Relaxed point defects in HgCdTe2 (R3m)

Each is one defect in a periodic cell, named by the atoms that it adds and removes. Nearby atoms may have rearranged, and its site needn't be the most stable one. Unless it was free, the lattice is the bulk crystal's, which may come from another functional.

Sb in place of one Te atom (Cd12Hg12SbTe23, charge +1), relaxed in r2SCAN:
48
Lattice="-9.2899 2.6818 -7.5721 -2.3225 -9.3862 -7.5721 -11.6124 1.3409 7.5721" pbc="T T T"
Te -11.591 -6.692 -12.359
Cd -11.615 -4.023 -11.447
Te -11.668 -4.077 -8.593
Te -6.927 -4.031 -8.577
Te -4.619 -8.153 -8.505
Te -16.357 -4.053 -8.519
Te -9.395 -0.182 -8.303
Hg -9.303 -5.305 -7.75
Hg -14.015 -5.345 -7.662
Hg -18.746 -5.458 -7.624
Hg -6.959 -1.385 -7.559
Hg -4.782 -5.533 -7.534
Hg -11.761 -1.494 -7.484
Hg -16.145 -1.442 -7.515
Te -9.132 -5.247 -4.889
Te -18.551 -5.345 -4.789
Te -14.102 -5.224 -4.817
Te -4.642 -5.348 -4.721
Te -20.852 -1.292 -4.68
Te -11.622 -1.313 -4.66
Te -6.905 -1.3 -4.7
Te -16.283 -1.195 -4.702
Te -13.981 2.713 -4.718
Cd -11.606 -6.055 -4.039
Cd -9.249 -2.626 -3.872
Cd -16.299 -6.734 -3.767
Cd -6.949 -6.692 -3.767
Cd -18.516 -2.691 -3.844
Cd -4.602 -2.669 -3.82
Cd -13.984 -2.579 -3.806
Cd -11.633 1.413 -3.849
Cd -6.934 1.395 -3.843
Cd -16.24 1.417 -3.583
Sb -11.615 -7.261 -1.486
Te -14.033 -2.811 -0.967
Te -9.186 -2.741 -0.986
Te -4.643 -2.72 -0.966
Te -11.678 1.333 -0.966
Te -6.866 1.356 -0.978
Te -16.148 1.187 -0.783
Hg -9.267 0.04 -0.728
Hg -20.774 3.937 -0.082
Hg -4.603 -0.087 0.018
Hg -13.871 -0.194 0.092
Hg -11.61 -3.442 0.156
Te -13.837 -0.032 2.915
Te -9.312 0.362 3.724
Cd -11.612 -1.357 4.057

Sb in place of one Te atom (Cd24Hg24SbTe47, charge -1), relaxed in r2SCAN:
96
Lattice="13.9349 8.0453 0 13.9349 -8.0453 0 -4.6449 5.3635 -15.1443" pbc="T T T"
Hg 4.657 5.152 -15.139
Te 9.304 -2.685 -12.305
Te 2.303 1.331 -12.304
Te 6.985 1.331 -12.297
Te 11.626 1.335 -12.305
Te 16.268 1.353 -12.308
Te 9.279 5.348 -12.314
Te 0.018 5.355 -12.315
Te 4.648 5.384 -12.272
Te 13.929 5.357 -12.294
Te 18.584 5.378 -12.314
Te 6.972 9.395 -12.304
Te 11.608 9.377 -12.298
Cd 4.643 0.03 -11.386
Cd 9.298 0.002 -11.367
Cd 13.955 -0.007 -11.385
Cd -2.304 4.021 -11.377
Cd 2.342 4.004 -11.368
Cd 6.956 4.006 -11.362
Cd 11.604 4.017 -11.367
Cd 16.269 4.035 -11.372
Cd 20.903 4.036 -11.376
Cd 9.285 8.028 -11.376
Cd 13.939 8.045 -11.358
Cd 4.652 8.061 -11.354
Te 11.613 -4.027 -8.524
Te 4.633 0.003 -8.533
Te 9.291 -0.006 -8.518
Te 13.948 0.002 -8.533
Te 18.581 0.007 -8.504
Te 2.318 4.015 -8.512
Te 6.964 4.014 -8.507
Te 11.605 4.011 -8.514
Te 16.26 4.024 -8.518
Te 20.903 4.024 -8.525
Te 9.282 8.029 -8.526
Te 13.925 8.038 -8.506
Hg 6.951 -1.332 -7.568
Hg 11.624 -1.337 -7.573
Hg 16.259 -1.348 -7.557
Hg 4.642 2.674 -7.55
Hg 13.938 2.68 -7.557
Hg 23.223 2.668 -7.568
Hg 11.605 6.697 -7.55
Hg 16.26 6.708 -7.555
Hg -0.002 2.678 -7.55
Hg 9.283 2.671 -7.543
Hg 18.584 2.69 -7.542
Hg 6.963 6.695 -7.548
Te 13.933 -5.363 -4.704
Te 6.958 -1.336 -4.735
Te 11.638 -1.334 -4.736
Te 16.263 -1.343 -4.71
Te 20.908 -1.341 -4.705
Te 4.654 2.673 -4.706
Te 9.293 2.67 -4.7
Te 13.938 2.676 -4.71
Te 18.592 2.687 -4.699
Te 23.231 2.668 -4.733
Te 11.612 6.702 -4.707
Te 16.265 6.703 -4.711
Cd 9.3 -2.673 -3.826
Cd 13.94 -2.676 -3.757
Cd 18.588 -2.687 -3.778
Cd 2.327 1.343 -3.778
Cd 11.621 1.331 -3.751
Cd 16.269 1.342 -3.775
Cd 25.545 1.343 -3.756
Cd 9.294 5.355 -3.773
Cd 13.942 5.363 -3.782
Cd 6.973 1.327 -3.746
Cd 20.92 1.344 -3.749
Cd 18.592 5.373 -3.746
Sb 9.288 -2.689 -1.067
Te 13.919 -2.715 -0.93
Te 18.579 -2.694 -0.944
Te 2.335 1.329 -0.943
Te 7.007 1.322 -0.922
Te 11.575 1.335 -0.925
Te 16.246 1.326 -0.938
Te 20.877 1.351 -0.924
Te 25.56 1.355 -0.929
Te 18.581 5.333 -0.921
Te 9.286 5.369 -0.94
Te 13.929 5.359 -0.947
Hg 16.245 -4.023 -0.025
Hg 7.126 -3.935 -0.046
Hg 11.45 -3.938 -0.031
Hg 4.682 -0.019 -0.047
Hg 13.898 -0.022 -0.045
Hg 18.582 -0.015 -0.013
Hg 23.222 0.031 -0.044
Hg 6.968 3.993 -0.032
Hg 11.608 4.005 -0.024
Hg 16.251 4.021 -0.017
Hg 13.929 8.047 -0.023

One interstitial H atom (Cd12HHg12Te24, charge +1), loosely relaxed in r2SCAN:
49
Lattice="-9.2899 2.6818 -7.5721 -2.3225 -9.3862 -7.5721 -11.6124 1.3409 7.5721" pbc="T T T"
H -11.621 -6.798 -13.544
Te -11.602 -6.746 -11.862
Cd -11.62 -3.89 -11.297
Te -4.703 -8.036 -8.516
Te -16.269 -4.056 -8.499
Te -11.621 -4.046 -8.469
Te -6.983 -4.046 -8.505
Te -9.285 -0.116 -8.518
Hg -18.566 -5.463 -7.574
Hg -13.969 -5.39 -7.554
Hg -9.303 -5.396 -7.563
Hg -11.689 -1.363 -7.55
Hg -16.305 -1.398 -7.548
Te -18.575 -5.364 -4.73
Te -13.92 -5.392 -4.702
Te -9.262 -5.37 -4.719
Te -4.657 -5.377 -4.73
Te -20.882 -1.383 -4.74
Te -16.253 -1.36 -4.709
Te -11.598 -1.378 -4.709
Te -6.965 -1.382 -4.712
Te -13.927 2.675 -4.691
Cd -16.267 -6.705 -3.812
Cd -11.576 -6.711 -3.824
Cd -6.966 -6.714 -3.767
Cd -18.566 -2.695 -3.773
Cd -13.938 -2.712 -3.815
Cd -9.291 -2.712 -3.762
Cd -4.642 -2.708 -3.788
Cd -16.257 1.316 -3.805
Cd -11.756 1.223 -3.669
Cd -6.808 1.223 -3.689
Te -11.541 -6.693 -0.961
Te -13.951 -2.68 -0.96
Te -16.227 1.285 -0.953
Te -9.301 -2.711 -0.924
Te -4.682 -2.731 -0.94
Te -11.616 1.301 -0.856
Te -6.94 1.299 -0.869
Hg -16.26 -4.002 -0.012
Hg -11.668 -3.999 -0.014
Hg -9.287 -0.051 0.027
Hg -4.644 -0.105 0.048
Hg -18.522 -0.034 0.012
Hg -13.944 -0.048 0.079
Te -13.921 -0.021 2.907
Te -9.282 -0.017 2.877
Cd -11.594 -1.4 3.758
Hg -11.6 1.305 6.798

One interstitial H atom (Cd8HHg8Te16), relaxed in r2SCAN+rVV10 with the lattice free:
33
Lattice="4.6294 8.018 -0.0235 4.6294 -8.018 0.0235 0 21.4254 -15.1399" pbc="T T T"
Hg 6.973 17.33 -14.978
Te 2.343 17.506 -12.564
Te 4.648 13.483 -12.287
Te 4.668 21.501 -12.311
Te 6.973 17.397 -12.164
Cd 2.343 20.112 -11.529
Cd 6.973 20.129 -11.469
Cd 0.166 16.179 -11.4
Cd 4.52 16.179 -11.4
Te 6.973 11.832 -8.639
Te 2.343 11.858 -8.58
Te 4.221 16.039 -8.573
Te 5.095 8.021 -8.55
Hg 2.343 7.74 -8.225
H 6.973 13.465 -8.202
Hg 0.074 10.598 -7.435
Hg 4.613 10.598 -7.435
Hg 6.973 6.221 -7.152
Te 2.343 6.709 -5.099
Te 4.62 10.741 -4.655
Te 4.696 2.723 -4.631
Te 6.973 6.674 -4.451
Cd 2.343 1.42 -3.812
Cd 0.22 5.45 -3.787
Cd 4.466 5.45 -3.787
Cd 2.343 9.195 -3.819
Te 2.343 1.334 -0.963
Te 6.973 1.324 -0.985
Te 4.547 5.364 -0.966
Te 4.768 -2.654 -0.943
Hg 6.973 4.083 -0.393
Hg 0.038 0.015 -0.017
Hg 4.649 0.015 -0.017

One interstitial Mg atom (Cd16Hg16MgTe32), relaxed in r2SCAN+rVV10 with the lattice free:
65
Lattice="-9.2542 -5.3429 -7.6002 0 -10.6859 7.6002 -18.5085 -10.6859 7.6002" pbc="T T T"
Te -11.566 -9.334 -4.723
Mg -11.566 -9.334 -1.826
Te -13.915 -10.69 -0.971
Te -9.217 -10.69 -0.971
Te -6.919 -6.651 -1.034
Hg -23.129 -16.01 -0.01
Hg -18.511 -16.01 -0.01
Hg -13.847 -15.994 0.011
Hg -9.285 -15.994 0.011
Hg -11.566 -12.115 0.048
Hg -4.658 -7.98 0.011
Hg -9.158 -7.944 0.048
Hg -6.939 -4.029 0.011
Hg -16.455 -12.157 0.093
Te -25.435 -20.01 2.838
Te -16.206 -20.01 2.838
Te -23.113 -16.001 2.834
Te -18.527 -16.001 2.834
Te -13.895 -16.007 2.838
Te -9.237 -16.007 2.838
Te -20.82 -12.03 2.834
Te -4.623 -8.015 2.838
Te -20.82 -20.028 2.883
Te -16.186 -12.002 2.883
Te -11.566 -11.996 2.863
Te -6.946 -12.002 2.883
Te -9.261 -8.004 2.863
Cd -25.419 -17.332 3.742
Cd -16.222 -17.332 3.742
Cd -20.82 -17.346 3.809
Cd -11.566 -17.268 3.763
Cd -13.863 -13.35 3.781
Cd -9.269 -13.35 3.781
Cd -18.51 -13.343 3.809
Cd -4.623 -13.343 3.809
Cd -11.566 -9.334 3.818
Cd -6.94 -9.316 3.781
Cd -4.696 -5.368 3.763
Cd -9.237 -5.337 3.781
Te -23.108 -21.323 6.602
Te -18.532 -21.323 6.602
Te -20.82 -17.393 6.633
Te -16.214 -17.337 6.567
Te -11.566 -17.308 6.629
Te -18.469 -13.32 6.633
Te -13.921 -13.336 6.602
Te -9.211 -13.336 6.602
Te -4.663 -13.32 6.633
Te -16.209 -9.373 6.602
Te -6.923 -9.373 6.602
Te -2.312 -9.358 6.567
Te -11.566 -9.334 6.625
Hg -20.82 -14.677 7.297
Hg -20.82 -22.697 7.59
Hg -18.474 -18.666 7.611
Hg -13.974 -18.63 7.648
Hg -16.193 -14.715 7.611
Hg -25.186 -22.843 7.693
Hg -11.566 -14.376 7.693
Te -18.51 -18.7 10.438
Te -13.871 -18.69 10.463
Cd -20.82 -20.053 11.343
Cd -16.192 -20.002 11.381
Cd -18.436 -16.054 11.364
Cd -13.895 -16.023 11.381

One interstitial Na atom (Cd16Hg16NaTe32), relaxed in r2SCAN+rVV10 with the lattice free:
65
Lattice="-9.2503 -5.3406 -7.557 0 -10.6813 7.557 -18.5005 -10.6813 7.557" pbc="T T T"
Te -16.201 -9.356 -4.702
Te -9.295 -5.369 -4.745
Cd -6.969 -6.684 -3.793
Cd -11.575 -6.685 -3.551
Te -25.32 -14.621 -0.981
Te -16.332 -14.621 -0.981
Te -18.52 -10.695 -0.956
Te -13.869 -10.695 -0.965
Te -9.282 -10.695 -0.965
Te -6.956 -6.667 -0.965
Te -4.635 -2.678 -0.951
Te -11.575 -6.685 -0.807
Hg -20.826 -12.026 0.004
Hg -16.19 -11.952 0.025
Hg -11.575 -12.024 0.03
Hg -6.96 -11.952 0.025
Hg -13.932 -8.046 0.016
Hg -9.218 -8.046 0.016
Hg -4.707 -8.049 0.025
Hg -6.952 -4.016 0.03
Na -2.325 -1.345 0.886
Te -20.826 -20.037 2.848
Te -13.855 -16.05 2.812
Te -20.826 -12.026 2.84
Te -13.888 -8.021 2.848
Te -9.263 -8.021 2.848
Te -2.325 -3.977 2.812
Te -25.451 -20.037 2.855
Te -23.147 -16.032 2.854
Te -18.504 -16.032 2.854
Te -16.196 -12.034 2.854
Te -11.575 -12.026 2.855
Te -6.955 -12.034 2.854
Te -4.633 -8.012 2.854
Cd -20.826 -17.365 3.751
Cd -16.182 -17.366 3.764
Cd -23.133 -13.358 3.769
Cd -18.519 -13.358 3.769
Cd -13.88 -13.377 3.764
Cd -9.271 -13.377 3.764
Cd -16.201 -9.356 3.751
Cd -11.575 -9.351 3.774
Cd -6.949 -9.356 3.751
Cd -9.267 -5.352 3.774
Cd -4.628 -5.335 3.764
Cd -0.023 -5.335 3.764
Te -23.131 -21.376 6.601
Te -20.826 -17.518 6.576
Te -16.194 -17.348 6.592
Te -18.516 -13.359 6.606
Te -13.901 -13.376 6.592
Te -9.25 -13.376 6.592
Te -2.325 -9.359 6.606
Te -11.575 -9.347 6.601
Hg -20.826 -14.917 7.433
Hg -18.322 -10.58 7.433
Hg -4.829 -10.58 7.433
Hg -18.444 -18.73 7.582
Hg -16.199 -14.697 7.587
Hg -11.575 -14.645 7.573
Hg -13.829 -10.736 7.582
Hg -9.322 -10.736 7.582
Te -18.518 -18.694 10.411
Cd -20.826 -20.043 11.326
Cd -13.884 -16.034 11.331

One interstitial F atom (Cd16FHg16Te32), relaxed in r2SCAN+rVV10 with the lattice free:
65
Lattice="-9.1997 -5.3115 -7.5485 0 -10.6229 7.5485 -18.3995 -10.6229 7.5485" pbc="T T T"
Cd -9.197 -10.216 -3.696
Cd -11.143 -6.847 -3.696
Cd -7.252 -6.847 -3.696
F -9.197 -7.97 -3.023
Te -20.734 -14.63 -0.903
Te -16.061 -14.63 -0.903
Te -13.788 -10.62 -0.93
Te -9.197 -10.625 -0.884
Te -11.497 -6.642 -0.884
Te -6.898 -6.642 -0.884
Hg -20.695 -11.955 -0.004
Hg -16.1 -11.955 -0.004
Hg -11.478 -11.993 0.003
Hg -6.853 -3.983 0.003
Hg -9.197 -7.97 0.089
Hg -22.997 -15.937 0.228
Hg -13.798 -15.937 0.228
Te -9.197 -15.788 2.711
Te -2.427 -4.061 2.711
Te -20.678 -19.911 2.835
Te -16.116 -19.911 2.835
Te -18.397 -15.932 2.833
Te -20.693 -11.956 2.833
Te -16.102 -11.956 2.833
Te -11.515 -11.942 2.835
Te -6.879 -11.942 2.835
Te -13.796 -7.991 2.835
Te -4.599 -7.991 2.835
Te -9.197 -7.97 2.939
Te -23.142 -16.021 2.997
Te -13.652 -16.021 2.997
Cd -20.725 -17.244 3.744
Cd -16.07 -17.244 3.744
Cd -22.992 -13.316 3.744
Cd -13.802 -13.316 3.744
Cd -18.397 -21.226 3.812
Cd -18.397 -13.281 3.793
Cd -9.197 -13.212 3.799
Cd -11.517 -9.309 3.812
Cd -6.878 -9.309 3.812
Cd -4.657 -5.349 3.799
Te -23.007 -21.243 6.619
Te -18.397 -21.206 6.645
Te -20.647 -17.31 6.577
Te -16.147 -17.31 6.577
Te -18.397 -13.281 6.612
Te -9.197 -13.293 6.619
Te -13.783 -13.216 6.577
Te -4.612 -13.216 6.577
Te -16.033 -9.318 6.577
Te -2.362 -9.318 6.577
Hg -20.748 -14.639 7.441
Hg -16.046 -14.639 7.441
Hg -9.197 -10.623 7.545
Hg -25.316 -22.616 7.552
Hg -22.972 -18.556 7.552
Hg -13.822 -18.556 7.552
Hg -11.542 -14.606 7.552
Hg -18.397 -18.593 7.777
Te -15.968 -14.684 10.26
Te -18.397 -18.425 10.545
Cd -20.665 -19.907 11.292
Cd -16.129 -19.907 11.292
Cd -13.738 -15.972 11.348
Hg -18.397 -21.19 14.99

One interstitial N atom (Cd16Hg16NTe32, net moment 1.5 μB), relaxed in r2SCAN+rVV10 with the lattice free:
65
Lattice="9.1844 5.3595 7.5313 -9.1689 5.331 7.5326 -18.3704 -10.8046 7.5938" pbc="T T T"
Te -0.399 0.668 2.279
Te -6.884 -4.045 2.875
Te -4.382 -0.155 2.967
Cd -4.513 2.562 3.728
Te -13.739 -5.466 6.62
Te -6.895 -1.396 6.582
Te -9.151 2.557 6.594
Te 0.032 2.603 6.624
Te -4.59 2.67 6.569
Te 4.576 2.701 6.579
Hg -2.334 1.3 7.511
Hg 0.044 5.297 7.507
Hg -9.168 -2.757 7.571
Hg -6.797 1.245 7.574
Hg -4.553 5.29 7.656
Hg 4.671 5.321 7.702
Te -13.779 -2.73 10.325
Te -4.604 -2.702 10.345
Te -11.463 1.13 10.338
Te -15.973 -6.699 10.363
Te -9.161 -2.858 10.399
Te -6.894 1.229 10.393
Te -2.293 1.307 10.36
Te -0.015 5.285 10.353
Te -18.342 -2.775 10.54
Te -4.787 5.245 10.458
N -9.216 4.434 10.957
Cd -11.539 -4.133 11.24
Cd -9.16 -0.192 11.285
Cd -13.786 -0.102 11.349
Cd -4.562 -0.054 11.33
Cd -0.004 -0.028 11.326
Cd -2.367 3.979 11.284
Cd 2.345 4.014 11.274
Cd -4.576 7.942 11.277
Cd 0.045 7.944 11.289
Cd -15.983 -4.08 11.413
Cd -7.142 3.857 11.395
Cd -18.289 -7.761 11.475
Cd -11.232 3.656 11.49
Te -11.539 -4.077 14.074
Te -9.194 -0.019 14.127
Te -2.265 3.962 14.113
Te -20.66 -4.166 14.212
Te -15.998 -4.163 14.235
Te -18.36 -0.096 14.159
Te -13.776 -0.136 14.168
Te -6.893 3.93 14.201
Te -11.443 3.914 14.261
Hg -6.931 -1.374 15.042
Hg -13.791 2.541 15.028
Hg -4.549 2.576 15.002
Hg -2.351 6.64 15.03
Hg -20.614 -1.495 15.131
Hg -16.097 -1.475 15.11
Hg -11.423 -1.428 15.102
Hg -6.799 6.595 15.113
Hg -9.145 2.601 15.27
Te -11.499 -1.347 17.944
Te -20.638 -1.51 17.964
Te -16.017 -1.523 17.95
Cd -15.977 1.166 18.81
Cd -11.536 1.306 18.915
Te -15.941 1.276 21.639
Hg -18.298 -0.137 22.005
